Crystal record: GaBr2I (C2/m)

GaBr2I was derived from ScBr2I (C2/m; itself a constructed crystal) by replacing Sc by Ga.

Method
VASP relaxed the cell in HSE06+D3, with PBE PAW potentials (Ga_d, Br, I_GW), a 450 eV cutoff, Gaussian smearing of 0.02 eV, 25% exact exchange screened at 0.2 1/Å, and energies, forces and stresses corrected to twice the k-points along each axis by r2SCAN's change. A copy was also relaxed with r2SCAN+D3(BJ) (VASP).

Computing times, on virtual CPUs of a shared Intel Xeon server
Method | k-points | One run
HSE06+D3 (VASP) | 2×2×2 | not given
r2SCAN+D3(BJ) (VASP) | 5×5×4 | not given
r2SCAN (GPAW) | 5×5×4 | 4.7 min on 2 CPUs
DD-RSH-CAM (VASP) | 3×3×2 | not given
One run is the wall time to compute the 8-atom cell from scratch, at fixed geometry with those k-points, plus any analysis of its bands, orbitals and charges, which differs between methods. One run of DD-RSH-CAM (VASP) leaves out the run for its permittivity. Semilocal runs correct the energies, forces and stresses of HSE06+D3 (VASP) for a coarse k-mesh, and a single run's time leaves them out.

Spin-orbit coupling is left out of the properties listed below, though the crystal holds I. The formation energy's elemental references include the Br2 molecule and the I2 molecule. HSE06+D3 (VASP): In tests on layered crystals, this functional mostly had a layer's own lattice within 1%, but put the layers 2 to 3% too far apart. The HSE06+D3 k-mesh is coarse, which can put its gap about 0.1 eV off.

Structure
The crystal is monoclinic (C2/m). Its primitive cell in extended XYZ format, in Å:
8
Lattice="3.2472 -5.8759 0.0683 3.2472 5.8759 0.0683 -1.9387 0 6.5752" pbc="T T T"
Ga 3.247 -3.891 0.068
Ga 3.247 3.891 0.068
Br 4.364 -2.137 1.543
Br 0.191 2.137 5.169
Br 0.191 -2.137 5.169
Br 4.364 2.137 1.543
I 0.938 0 1.645
I 3.617 0 5.067

Properties
Property | HSE06+D3 | r2SCAN+D3(BJ)
Band gap (eV) | 2.86 | 2.10
Formation energy (eV/atom) | n/a | −0.958
Volume per atom (Å³) | 31.56 | 30.44
Bulk modulus (GPa) | 14 | 18

In HSE06+D3 the gap is indirect; the valence edge is mainly I p; the conduction edge is mainly Ga s, Br p and I p. Local-orbital vdW-DF in the program SIESTA disagrees on the volume per atom, giving 34.29 Å³. The hybrid DD-RSH-CAM in the program VASP disagrees on the band gap, giving 3.60 eV.

Stability
At 0 K, rev-vdW-DF2 in the program VASP finds no imaginary vibration at the zone centre.